Relaxed structures from a DFT study of the 180° domain wall on (010) in polar orthorhombic (Pca21) HfO2

They can include metastable forms and reference structures, such as a clean host or a free molecule. Learned potentials proposed many of the starting structures, and made any amorphous part.

The unit cell (HfO2), relaxed in r2SCAN+rVV10:
{"group": "Pca2_1", "cell": {"a": 5.336, "b": 5.118, "c": 4.986}, "sites": [["Hf", "4a", 0.0319, 0.7654, 0.9957], ["O", "4a", 0.134, 0.5674, 0.6375], ["O", "4a", 0.2256, 0.0343, 0.2468]]}

The unit cell (HfO2), relaxed in LDA:
{"group": "Pca2_1", "cell": {"a": 5.286, "b": 5.077, "c": 4.933}, "sites": [["Hf", "4a", 0.0321, 0.7663, 0.9976], ["O", "4a", 0.1332, 0.5697, 0.6362], ["O", "4a", 0.2291, 0.0362, 0.2461]]}

The unit cell (HfO2), relaxed in HSE06:
{"group": "Pca2_1", "cell": {"a": 5.35, "b": 5.135, "c": 5.01}, "sites": [["Hf", "4a", 0.0324, 0.7643, 0.9924], ["O", "4a", 0.137, 0.5632, 0.6414], ["O", "4a", 0.221, 0.03, 0.2462]]}

The unit cell (HfO2), relaxed in r2SCAN:
{"group": "Pca2_1", "cell": {"a": 5.351, "b": 5.131, "c": 5.005}, "sites": [["Hf", "4a", 0.032, 0.7647, 0.9938], ["O", "4a", 0.1357, 0.5646, 0.6401], ["O", "4a", 0.2218, 0.0317, 0.2461]]}

The unit cell (HfO2), relaxed in PBEsol:
{"group": "Pca2_1", "cell": {"a": 5.333, "b": 5.118, "c": 4.983}, "sites": [["Hf", "4a", 0.0322, 0.7654, 0.9959], ["O", "4a", 0.1345, 0.5672, 0.6384], ["O", "4a", 0.2256, 0.0341, 0.2458]]}
